Relaxed structures from a DFT study of B on Ge's site next to interstitial H in SiGe (F-43m)

They can include metastable forms and reference structures, such as a clean host or a free molecule. Learned potentials proposed many of the starting structures, and made any amorphous part.

The perfect supercell (128 Ge and 128 Si atoms), relaxed in DD-r2SCAN (7.7% exact exchange):
256
Lattice="-11.0769 11.0769 11.0769 11.0769 -11.0769 11.0769 11.0769 11.0769 -11.0769" pbc="T T T"
Si 9.692 9.692 -9.692
Ge 8.307 8.308 -8.307
Si 9.692 6.923 -6.923
Si 6.922 9.692 -6.923
Ge 8.307 5.538 -5.538
Ge 13.845 5.538 -5.538
Ge 5.538 8.308 -5.538
Ge 11.076 8.308 -5.538
Ge 8.307 11.077 -5.538
Ge 5.538 13.846 -5.538
Si 4.153 4.154 -4.154
Si 9.692 4.154 -4.154
Si 15.23 4.154 -4.154
Si 6.922 6.923 -4.154
Si 12.461 6.923 -4.154
Si 4.153 9.692 -4.154
Si 9.692 9.692 -4.154
Si 6.922 12.462 -4.154
Si 4.153 15.231 -4.154
Ge 2.769 2.769 -2.769
Ge 8.307 2.769 -2.769
Ge 13.846 2.769 -2.769
Ge 5.538 5.538 -2.769
Ge 11.076 5.538 -2.769
Ge 2.769 8.308 -2.769
Ge 8.307 8.308 -2.769
Ge 5.538 11.077 -2.769
Ge 2.769 13.846 -2.769
Si 4.153 1.385 -1.384
Si 9.692 1.385 -1.384
Si 15.23 1.385 -1.384
Si 1.384 4.154 -1.384
Si 6.923 4.154 -1.384
Si 12.461 4.154 -1.384
Si 4.153 6.923 -1.384
Si 9.692 6.923 -1.384
Si 1.384 9.692 -1.384
Si 6.922 9.692 -1.384
Si 4.153 12.461 -1.384
Si 1.384 15.231 -1.384
Ge 2.769 0 0
Ge 8.307 0 0
Ge 13.845 0 0
Ge 19.384 0 0
Ge -0.001 2.769 0
Ge 5.538 2.769 0
Ge 11.076 2.769 0
Ge 16.615 2.769 0
Ge 2.769 5.538 0
Ge 8.307 5.538 0
Ge 13.845 5.538 0
Ge 0 8.308 0
Ge 5.538 8.308 0
Ge 11.076 8.308 0
Ge 2.769 11.077 0
Ge 8.307 11.077 0
Ge -0.001 13.846 0
Ge 5.538 13.846 0
Ge 2.769 16.615 0
Ge -0.001 19.385 0
Si 4.153 -1.385 1.385
Si 9.692 -1.385 1.385
Si 15.23 -1.385 1.385
Si 1.384 1.385 1.385
Si 6.923 1.385 1.385
Si 12.461 1.385 1.385
Si 17.999 1.385 1.385
Si -1.385 4.154 1.385
Si 4.153 4.154 1.385
Si 9.692 4.154 1.385
Si 15.23 4.154 1.385
Si 1.384 6.923 1.385
Si 6.922 6.923 1.385
Si 12.461 6.923 1.385
Si -1.385 9.692 1.385
Si 4.153 9.692 1.385
Si 9.692 9.692 1.385
Si 1.384 12.462 1.385
Si 6.922 12.462 1.385
Si -1.385 15.231 1.385
Si 4.153 15.231 1.385
Si 1.384 18 1.385
Ge 2.769 -2.769 2.769
Ge 8.307 -2.769 2.769
Ge 13.846 -2.769 2.769
Ge -0.001 0 2.769
Ge 5.538 0 2.769
Ge 11.076 0 2.769
Ge 16.615 0 2.769
Ge -2.77 2.769 2.769
Ge 2.769 2.769 2.77
Ge 8.307 2.769 2.77
Ge 13.845 2.769 2.769
Ge -0.001 5.538 2.77
Ge 5.538 5.538 2.77
Ge 11.076 5.538 2.769
Ge -2.77 8.308 2.769
Ge 2.769 8.308 2.77
Ge 8.307 8.308 2.77
Ge -0.001 11.077 2.769
Ge 5.538 11.077 2.769
Ge -2.77 13.846 2.77
Ge 2.769 13.846 2.769
Ge -0.001 16.615 2.769
Si 4.153 -4.154 4.154
Si 9.692 -4.154 4.154
Si 15.23 -4.154 4.154
Si 1.384 -1.385 4.154
Si 6.922 -1.385 4.154
Si 12.461 -1.385 4.154
Si -1.385 1.385 4.154
Si 4.153 1.385 4.154
Si 9.692 1.385 4.154
Si 15.23 1.385 4.154
Si -4.155 4.154 4.154
Si 1.384 4.154 4.154
Si 6.923 4.154 4.154
Si 12.461 4.154 4.154
Si -1.385 6.923 4.154
Si 4.153 6.923 4.154
Si 9.692 6.923 4.154
Si -4.154 9.692 4.154
Si 1.384 9.692 4.154
Si 6.922 9.692 4.154
Si -1.385 12.462 4.154
Si 4.153 12.462 4.154
Si -4.154 15.231 4.154
Si 1.384 15.231 4.154
Ge 8.307 -5.538 5.539
Ge 13.846 -5.538 5.539
Ge 5.538 -2.769 5.539
Ge 11.076 -2.769 5.539
Ge 2.769 0 5.539
Ge 8.307 0 5.539
Ge 13.846 0 5.539
Ge -0.001 2.769 5.539
Ge 5.538 2.769 5.539
Ge 11.076 2.769 5.539
Ge -2.77 5.538 5.539
Ge 2.769 5.538 5.539
Ge 8.307 5.538 5.539
Ge 13.845 5.538 5.539
Ge -5.539 8.308 5.539
Ge -0.001 8.308 5.539
Ge 5.538 8.308 5.539
Ge 11.076 8.308 5.539
Ge -2.77 11.077 5.539
Ge 2.769 11.077 5.539
Ge 8.307 11.077 5.539
Ge -5.539 13.846 5.539
Ge -0.001 13.846 5.539
Ge 5.538 13.846 5.539
Si 9.692 -6.923 6.923
Si 6.923 -4.154 6.923
Si 12.461 -4.154 6.923
Si 4.153 -1.385 6.923
Si 9.692 -1.385 6.923
Si 1.384 1.385 6.923
Si 6.923 1.385 6.923
Si 12.461 1.385 6.923
Si -1.385 4.154 6.923
Si 4.153 4.154 6.923
Si 9.692 4.154 6.923
Si -4.154 6.923 6.923
Si 1.384 6.923 6.923
Si 6.922 6.923 6.923
Si 12.461 6.923 6.923
Si -6.924 9.692 6.923
Si -1.385 9.692 6.923
Si 4.153 9.692 6.923
Si 9.692 9.692 6.923
Si -4.154 12.461 6.923
Si 1.384 12.462 6.923
Si 6.922 12.462 6.923
Ge 8.307 -8.308 8.308
Ge 5.538 -5.538 8.308
Ge 11.076 -5.539 8.308
Ge 2.769 -2.769 8.308
Ge 8.307 -2.769 8.308
Ge -0.001 0 8.308
Ge 5.538 0 8.308
Ge 11.076 0 8.308
Ge -2.77 2.769 8.308
Ge 2.769 2.769 8.308
Ge 8.307 2.769 8.308
Ge -5.539 5.538 8.308
Ge -0.001 5.538 8.308
Ge 5.538 5.538 8.308
Ge 11.076 5.538 8.308
Ge -8.308 8.308 8.308
Ge -2.77 8.308 8.308
Ge 2.769 8.308 8.308
Ge 8.307 8.308 8.308
Ge -5.539 11.077 8.308
Ge -0.001 11.077 8.308
Ge 5.538 11.077 8.308
Si 9.692 -9.692 9.693
Si 6.922 -6.923 9.692
Si 4.153 -4.154 9.693
Si 9.692 -4.154 9.693
Si 1.384 -1.385 9.693
Si 6.923 -1.385 9.693
Si -1.385 1.385 9.693
Si 4.153 1.385 9.693
Si 9.692 1.385 9.693
Si -4.155 4.154 9.692
Si 1.384 4.154 9.693
Si 6.923 4.154 9.693
Si -6.924 6.923 9.692
Si -1.385 6.923 9.693
Si 4.153 6.923 9.692
Si 9.692 6.923 9.692
Si -9.693 9.692 9.692
Si -4.154 9.692 9.693
Si 1.384 9.692 9.692
Si 6.922 9.692 9.692
Ge 8.307 -5.539 11.077
Ge 5.538 -2.769 11.077
Ge 2.769 0 11.077
Ge 8.307 0 11.077
Ge -0.001 2.769 11.077
Ge 5.538 2.769 11.077
Ge -2.77 5.538 11.077
Ge 2.769 5.538 11.077
Ge 8.307 5.538 11.077
Ge -5.539 8.308 11.077
Ge -0.001 8.308 11.077
Ge 5.538 8.308 11.077
Si 6.923 -4.154 12.462
Si 4.153 -1.385 12.462
Si 1.384 1.385 12.462
Si 6.923 1.385 12.462
Si -1.385 4.154 12.462
Si 4.153 4.154 12.462
Si -4.154 6.923 12.462
Si 1.384 6.923 12.462
Si 6.922 6.923 12.462
Ge 5.538 -5.539 13.846
Ge 2.769 -2.769 13.846
Ge -0.001 0 13.846
Ge 5.538 0 13.846
Ge -2.77 2.769 13.846
Ge 2.769 2.769 13.846
Ge -5.539 5.538 13.846
Ge -0.001 5.538 13.846
Ge 5.538 5.538 13.846
Si 4.153 -4.154 15.231
Si 1.384 -1.385 15.231
Si -1.385 1.385 15.231
Si 4.153 1.385 15.231
Si -4.154 4.154 15.231
Si 1.384 4.154 15.231
Ge 2.769 0 16.616
Ge -0.001 2.769 16.616
Si 1.384 1.385 18
Ge -0.001 0 19.385

A periodic cell (1 B, 127 Ge, 1 H and 128 Si atoms), relaxed in DD-r2SCAN (7.7% exact exchange):
257
Lattice="-11.0769 11.0769 11.0769 11.0769 -11.0769 11.0769 11.0769 11.0769 -11.0769" pbc="T T T"
Si 9.879 9.797 -9.587
Ge 8.38 8.361 -8.323
Si 9.693 6.929 -6.924
Ge 11.092 8.361 -5.611
Ge 13.842 5.546 -5.543
Ge 5.544 8.306 -5.542
Ge 8.274 11.05 -5.505
Si 9.691 4.155 -4.155
Si 15.227 4.159 -4.157
Si 6.924 6.919 -4.155
Si 12.453 6.96 -4.191
Si 4.154 9.688 -4.156
Si 9.709 9.683 -4.159
Si 4.15 4.15 -4.148
Si 6.906 12.473 -4.137
Ge 2.765 2.765 -2.761
Ge 8.306 2.77 -2.768
Ge 13.848 2.772 -2.771
Ge 5.537 5.536 -2.769
Ge 11.078 5.559 -2.793
Ge 2.77 8.302 -2.768
Ge 8.31 8.306 -2.775
Ge 5.529 11.072 -2.761
Si 4.137 1.379 -1.368
Si 9.692 1.385 -1.385
Si 15.233 1.385 -1.385
Si 6.917 4.15 -1.381
Si 12.46 4.166 -1.399
Si 4.15 6.915 -1.381
Si 9.692 6.922 -1.387
Si 1.385 9.69 -1.386
Si 6.925 9.688 -1.385
Si 4.149 12.463 -1.38
Si 1.377 4.116 -1.348
Ge 2.752 -0.012 0.017
Ge 8.307 0.002 0.001
Ge 13.848 0 -0.001
Ge 5.53 2.765 0.004
Ge 11.078 2.777 -0.008
Ge 16.621 2.766 -0.002
Ge 2.765 5.527 0.004
Ge 8.305 5.536 -0.002
Ge 13.846 5.54 -0.006
Ge -0.001 8.306 -0.001
Ge 5.537 8.302 -0.001
Ge 11.076 8.306 -0.002
Ge 2.766 11.075 0.003
Ge 8.307 11.074 0.001
Ge -0.002 13.846 0.001
Ge 5.538 13.844 0.004
Ge 2.773 16.607 -0.004
Ge 0.011 19.401 0.016
Ge 19.457 -0.015 0.053
Ge 0.015 2.696 0.053
Si 9.691 -1.383 1.387
Si 15.232 -1.386 1.384
Si 6.919 1.383 1.386
Si 12.46 1.386 1.38
Si 18.005 1.368 1.376
Si -1.368 4.148 1.376
Si 4.117 4.116 1.392
Si 9.691 4.153 1.383
Si 15.231 4.151 1.381
Si 1.385 6.921 1.384
Si 6.91 6.908 1.386
Si 12.462 6.922 1.383
Si 4.155 9.69 1.384
Si 9.69 9.687 1.386
Si 1.382 12.462 1.387
Si 6.924 12.459 1.386
Si -1.383 15.234 1.386
Si 4.154 15.229 1.386
Si 1.395 17.995 1.374
Si 1.279 1.198 1.49
B 0.191 -0.191 2.578
Ge 2.752 -2.753 2.758
Ge 8.307 -2.769 2.771
Ge 13.848 -2.77 2.77
Ge 5.532 -0.003 2.766
Ge 11.077 0.002 2.771
Ge 16.615 0 2.77
Ge 2.715 2.696 2.754
Ge 8.306 2.769 2.769
Ge 13.844 2.769 2.766
Ge -0.001 5.538 2.77
Ge 5.517 5.515 2.768
Ge 11.075 5.538 2.768
Ge 2.77 8.306 2.77
Ge 8.3 8.299 2.768
Ge -0.002 11.076 2.771
Ge 5.538 11.075 2.771
Ge -2.769 13.847 2.769
Ge 2.768 13.846 2.771
Ge 0.003 16.621 2.766
H -0.587 0.587 3.356
Si 1.279 -1.28 3.967
Si 4.137 -4.138 4.148
Si 18.005 -1.394 4.137
Si 1.393 4.148 4.137
Si 9.692 -4.155 4.155
Si 15.233 -4.155 4.154
Si 6.919 -1.383 4.152
Si 12.46 -1.39 4.156
Si 4.147 1.384 4.153
Si 9.691 1.386 4.156
Si 15.227 1.383 4.152
Si 6.921 4.152 4.155
Si 12.46 4.153 4.152
Si -1.383 6.926 4.152
Si 4.154 6.92 4.154
Si 9.691 6.922 4.154
Si -4.153 9.693 4.152
Si 1.389 9.693 4.156
Si 6.923 9.69 4.155
Si -1.387 12.462 4.156
Si 4.154 12.461 4.155
Si -4.153 15.232 4.155
Si 1.383 15.234 4.152
Si -1.523 1.522 4.291
Ge 8.306 -5.538 5.54
Ge 13.848 -5.541 5.541
Ge 5.53 -2.766 5.534
Ge 11.078 -2.778 5.546
Ge 2.715 -0.015 5.466
Ge 8.306 -0.001 5.538
Ge 13.845 -0.003 5.539
Ge 5.537 2.766 5.535
Ge 11.075 2.772 5.542
Ge 16.604 2.771 5.54
Ge -2.771 5.549 5.54
Ge 2.771 5.532 5.535
Ge 8.306 5.539 5.54
Ge 13.842 5.538 5.536
Ge 0.003 8.309 5.539
Ge 5.54 8.305 5.541
Ge 11.075 8.308 5.538
Ge -2.773 11.078 5.542
Ge 2.777 11.076 5.546
Ge 8.308 11.076 5.54
Ge -5.54 13.847 5.54
Ge 0 13.847 5.538
Ge 5.537 13.847 5.54
Ge -2.766 16.616 5.535
Ge 0.026 2.802 5.572
Si 9.691 -6.925 6.925
Si 6.917 -4.151 6.92
Si 12.46 -4.169 6.936
Si 4.117 -1.377 6.886
Si 9.691 -1.387 6.923
Si 1.393 1.368 6.918
Si 6.921 1.385 6.922
Si 12.46 1.382 6.922
Si -1.397 4.17 6.94
Si 4.158 4.152 6.922
Si 9.692 4.159 6.929
Si 15.224 4.156 6.926
Si -4.157 6.929 6.926
Si 1.388 6.922 6.921
Si 6.926 6.926 6.929
Si 12.46 6.922 6.922
Si -6.923 9.694 6.922
Si -1.383 9.693 6.922
Si 4.168 9.693 6.936
Si 9.694 9.694 6.926
Si -4.16 12.461 6.929
Si 1.386 12.462 6.923
Si 6.924 12.462 6.925
Ge 11.078 -5.562 8.329
Ge 5.537 -5.538 8.306
Ge 2.765 -2.766 8.296
Ge 8.305 -2.771 8.306
Ge -0.001 0 8.308
Ge 5.517 -0.002 8.284
Ge 11.075 -0.002 8.308
Ge -2.771 2.771 8.318
Ge 2.771 2.766 8.302
Ge 8.306 2.77 8.309
Ge 13.842 2.767 8.308
Ge -5.538 5.538 8.307
Ge 0.005 5.547 8.316
Ge 5.54 5.539 8.308
Ge 11.076 5.548 8.317
Ge -2.768 8.311 8.308
Ge 2.774 8.307 8.309
Ge 8.311 8.311 8.316
Ge -5.548 11.077 8.317
Ge 0.001 11.078 8.308
Ge 5.561 11.075 8.329
Si 9.693 -9.693 9.698
Si 6.924 -6.925 9.688
Si 4.15 -4.151 9.684
Si 9.692 -4.157 9.692
Si 1.385 -1.386 9.69
Si 6.91 -1.384 9.678
Si -1.383 1.383 9.696
Si 4.154 1.385 9.69
Si 9.691 1.384 9.692
Si -4.157 4.156 9.698
Si 1.388 4.151 9.691
Si 6.926 4.159 9.695
Si 12.46 4.152 9.692
Si -6.921 6.921 9.69
Si -1.386 6.928 9.697
Si 4.161 6.926 9.695
Si 9.697 6.939 9.708
Si -9.682 9.682 9.688
Si -4.153 9.694 9.692
Si 1.386 9.692 9.691
Si 6.96 9.7 9.729
Ge 8.31 -5.544 11.075
Ge 5.537 -2.77 11.071
Ge 2.77 0 11.075
Ge 8.3 -0.001 11.069
Ge 0.003 2.769 11.078
Ge 5.54 2.772 11.075
Ge -2.768 5.538 11.081
Ge 2.774 5.54 11.076
Ge 8.311 5.546 11.081
Ge -5.531 8.303 11.072
Ge 0.001 8.31 11.08
Ge 5.55 8.311 11.081
Si 6.925 -4.155 12.457
Si 4.155 -1.385 12.46
Si 9.69 -1.384 12.457
Si 1.389 1.386 12.463
Si 6.923 1.385 12.46
Si -1.383 4.153 12.463
Si 4.168 4.166 12.463
Si -4.153 6.922 12.463
Si 1.386 6.922 12.461
Si 6.96 6.96 12.469
Si -6.919 9.682 12.451
Ge 8.274 -8.275 13.82
Ge 5.529 -5.53 13.841
Ge 2.766 -2.766 13.844
Ge 8.307 -2.768 13.843
Ge -0.002 0.002 13.846
Ge 5.538 0.001 13.845
Ge -2.773 2.772 13.847
Ge 2.777 2.777 13.845
Ge -5.548 5.548 13.847
Ge 0.001 5.538 13.847
Ge 5.561 5.559 13.845
Si 6.906 -6.907 15.242
Si 4.149 -4.149 15.232
Si 1.382 -1.383 15.231
Si -1.387 1.386 15.232
Si 4.154 1.385 15.231
Si -4.16 4.159 15.231
Si 1.386 4.153 15.232
Ge 5.538 -2.766 16.613
Ge 2.768 0.002 16.615
Ge 0 2.769 16.617
Si 1.383 1.383 18.003
Ge 2.773 -2.774 19.377
Ge 0.003 -0.003 19.391
Ge -2.766 2.766 19.385

A periodic cell (1 B, 127 Ge, 1 H and 128 Si atoms, charge -2), relaxed in DD-r2SCAN (7.7% exact exchange):
257
Lattice="-11.0769 11.0769 11.0769 11.0769 -11.0769 11.0769 11.0769 11.0769 -11.0769" pbc="T T T"
Si 9.893 9.845 -9.491
Ge 8.362 8.37 -8.312
Ge 8.361 13.787 -8.295
H 11.165 8.581 -8.218
Si 12.038 9.627 -7.346
Si 9.682 6.941 -6.908
Si 6.935 9.693 -6.92
Ge 8.379 11.088 -5.606
Ge 13.839 5.561 -5.544
Ge 5.544 8.312 -5.539
Ge 11.061 8.347 -5.546
Ge 5.551 13.841 -5.543
Si 9.684 4.159 -4.154
Si 15.223 4.169 -4.161
Si 6.921 6.918 -4.153
Si 12.455 6.963 -4.17
Si 4.157 9.689 -4.153
Si 6.967 12.448 -4.197
Si 4.163 15.225 -4.16
Si 4.147 4.148 -4.144
Si 9.686 9.697 -4.148
Ge 2.763 2.764 -2.755
Ge 8.305 2.771 -2.766
Ge 13.848 2.775 -2.772
Ge 5.535 5.539 -2.766
Ge 11.079 5.556 -2.786
Ge 2.769 8.305 -2.765
Ge 8.302 8.312 -2.769
Ge 5.562 11.08 -2.793
Si 9.688 1.384 -1.382
Si 15.234 1.39 -1.385
Si 20.757 1.38 -1.36
Si 6.913 4.148 -1.378
Si 12.457 4.164 -1.393
Si 4.145 6.913 -1.376
Si 9.688 6.925 -1.388
Si 1.383 9.692 -1.383
Si 6.918 9.688 -1.384
Si 4.168 12.46 -1.399
Si 4.154 17.995 -1.386
Si 4.11 1.372 -1.34
Si 1.37 4.118 -1.35
Ge 8.301 0 0.003
Ge 13.849 0.001 0
Ge 5.525 2.764 0.007
Ge 11.077 2.774 -0.003
Ge 16.623 2.765 0.005
Ge 2.763 5.522 0.008
Ge 8.304 5.538 -0.001
Ge 13.848 5.542 -0.005
Ge 0 8.304 0.003
Ge 5.532 8.305 0.003
Ge 11.078 8.311 -0.006
Ge 2.775 11.08 -0.006
Ge 8.31 11.077 -0.006
Ge 5.541 13.848 -0.002
Ge -0.002 13.854 0.001
Ge 2.76 16.613 -0.005
Ge 2.701 0.012 0.072
Ge 19.453 -0.038 0.069
Ge 0.012 2.71 0.054
Ge -0.005 19.447 0.055
Si 4.159 -1.38 1.379
Si 15.24 -1.38 1.387
Si 6.913 1.382 1.394
Si 12.462 1.386 1.384
Si 18.023 1.38 1.373
Si 4.112 4.11 1.402
Si 9.69 4.155 1.386
Si 15.233 4.154 1.38
Si 1.38 6.913 1.39
Si 6.908 6.91 1.388
Si 12.461 6.925 1.381
Si 4.15 9.691 1.387
Si 9.689 9.689 1.383
Si 1.387 12.467 1.382
Si 6.925 12.461 1.381
Si -1.377 15.247 1.393
Si 4.153 15.236 1.378
Si 1.399 18.018 1.375
Si 1.2 1.227 1.563
B -0.038 0.073 2.732
Ge 8.301 -2.766 2.771
Ge 13.85 -2.768 2.768
Ge 2.761 -2.73 2.754
Ge 5.519 0.014 2.78
Ge 11.075 0 2.77
Ge 16.632 0.005 2.767
Ge 2.715 2.696 2.767
Ge 8.304 2.771 2.77
Ge 13.848 2.77 2.769
Ge 0 5.519 2.771
Ge 5.516 5.514 2.768
Ge 11.077 5.541 2.769
Ge -2.767 8.304 2.77
Ge 2.766 8.303 2.771
Ge 8.3 8.302 2.768
Ge 0 11.08 2.77
Ge 5.537 11.079 2.77
Ge -2.77 13.854 2.768
Ge 2.768 13.855 2.77
Ge 0.002 16.646 2.772
Si -1.207 1.227 3.97
Si 4.137 -4.113 4.148
Si 15.238 1.382 4.149
Si -4.12 4.118 4.14
Si -1.38 6.913 4.15
Si 1.378 15.246 4.149
Si 9.688 -4.152 4.154
Si 15.235 -4.152 4.157
Si 6.91 -1.379 4.152
Si 12.462 -1.389 4.155
Si 4.102 1.35 4.19
Si 9.689 1.387 4.157
Si 1.386 4.128 4.156
Si 6.914 4.148 4.161
Si 12.462 4.155 4.154
Si 4.15 6.917 4.157
Si 9.69 6.924 4.157
Si -4.153 9.692 4.153
Si 1.386 9.693 4.156
Si 6.922 9.693 4.156
Si 12.462 9.688 4.155
Si -1.388 12.467 4.157
Si 4.152 12.467 4.153
Ge 2.612 -0.12 5.382
Ge 8.302 -5.535 5.541
Ge 13.847 -5.539 5.542
Ge 11.076 -2.774 5.545
Ge 8.3 0.002 5.539
Ge 13.85 -0.002 5.535
Ge -0.003 2.696 5.485
Ge 5.52 2.754 5.526
Ge 11.075 2.776 5.544
Ge -2.762 5.522 5.533
Ge 2.765 5.527 5.535
Ge 8.303 5.539 5.54
Ge 13.848 5.538 5.54
Ge -5.535 8.305 5.539
Ge 0.001 8.303 5.536
Ge 5.537 8.305 5.54
Ge 11.075 8.309 5.543
Ge -2.776 11.08 5.545
Ge 2.773 11.078 5.543
Ge 8.307 11.078 5.542
Ge -0.001 13.855 5.538
Ge 5.535 13.852 5.541
Ge -2.775 16.613 5.53
Ge 5.523 -2.751 5.55
Si 9.687 -6.923 6.926
Si 12.458 -4.164 6.935
Si 6.914 -4.143 6.92
Si 9.688 -1.383 6.923
Si 4.092 -1.337 6.862
Si 1.42 1.35 6.872
Si 6.912 1.389 6.923
Si 12.463 1.381 6.919
Si -1.368 4.11 6.882
Si 4.154 4.147 6.924
Si 9.692 4.167 6.936
Si -4.146 6.913 6.915
Si 1.387 6.917 6.92
Si 6.925 6.927 6.93
Si 12.464 6.925 6.928
Si -6.923 9.689 6.927
Si -1.383 9.691 6.92
Si 4.162 9.695 6.932
Si 9.694 9.697 6.933
Si -4.169 12.46 6.938
Si 1.383 12.467 6.922
Si 6.922 12.466 6.927
Ge 8.312 -8.312 8.316
Ge 11.078 -5.557 8.327
Ge 5.537 -5.534 8.307
Ge 2.78 -2.751 8.293
Ge 8.305 -2.77 8.31
Ge 0.01 0.014 8.289
Ge 5.512 -0.009 8.282
Ge 11.075 0.001 8.308
Ge -2.763 2.764 8.295
Ge 2.756 2.754 8.29
Ge 8.302 2.772 8.308
Ge 13.848 2.766 8.3
Ge -5.536 5.539 8.305
Ge -0.002 5.514 8.286
Ge 5.537 5.537 8.307
Ge 11.073 5.559 8.329
Ge -8.309 8.312 8.314
Ge -2.767 8.305 8.302
Ge 2.77 8.305 8.307
Ge 8.306 8.314 8.319
Ge -5.563 11.08 8.332
Ge 0 11.079 8.307
Ge 5.554 11.075 8.324
Si 6.921 -6.922 9.691
Si 9.689 -4.156 9.695
Si 4.15 -4.143 9.684
Si 1.382 -1.379 9.68
Si 6.91 -1.379 9.68
Si -1.376 1.382 9.683
Si 4.153 1.389 9.682
Si 9.69 1.389 9.693
Si -4.148 4.148 9.683
Si 1.391 4.148 9.684
Si 6.929 4.166 9.699
Si 12.466 4.151 9.685
Si -1.382 6.91 9.678
Si 4.16 6.927 9.695
Si 9.704 6.968 9.728
Si -9.691 9.693 9.705
Si -4.154 9.688 9.688
Si 1.386 9.693 9.692
Si 6.956 9.711 9.726
Ge 8.311 -5.545 11.081
Ge 5.54 -2.77 11.075
Ge 2.769 0.002 11.07
Ge 8.301 -0.001 11.072
Ge 0 2.771 11.074
Ge 5.538 2.772 11.072
Ge -2.771 5.538 11.074
Ge 2.77 5.539 11.073
Ge 8.314 5.557 11.084
Ge -5.539 8.312 11.072
Ge -0.002 8.302 11.07
Ge 5.549 8.314 11.076
Si 9.689 -6.943 12.459
Si 6.925 -4.156 12.459
Si 4.153 -1.383 12.458
Si 9.69 -1.383 12.46
Si 1.387 1.387 12.459
Si 6.923 1.389 12.46
Si -1.384 4.155 12.46
Si 4.166 4.167 12.462
Si -4.158 6.925 12.458
Si 1.387 6.924 12.46
Si 6.957 6.968 12.475
Si -1.388 9.689 12.459
Ge 5.557 -5.557 13.848
Ge 2.775 -2.774 13.846
Ge 0 0 13.845
Ge 5.538 0.001 13.845
Ge -2.773 2.774 13.847
Ge 2.774 2.776 13.845
Ge -0.001 5.541 13.847
Ge -5.556 5.556 13.849
Ge 5.559 5.559 13.843
Si 4.165 -4.164 15.228
Si -1.386 1.386 15.232
Si 4.149 1.382 15.233
Si -4.163 4.164 15.227
Si 1.384 4.155 15.232
Si 6.915 4.151 15.236
Ge 2.765 -0.002 16.62
Ge -0.001 2.77 16.619
Ge 5.53 2.766 16.618
Si 1.378 1.382 18.008
Ge -0.003 0.005 19.402
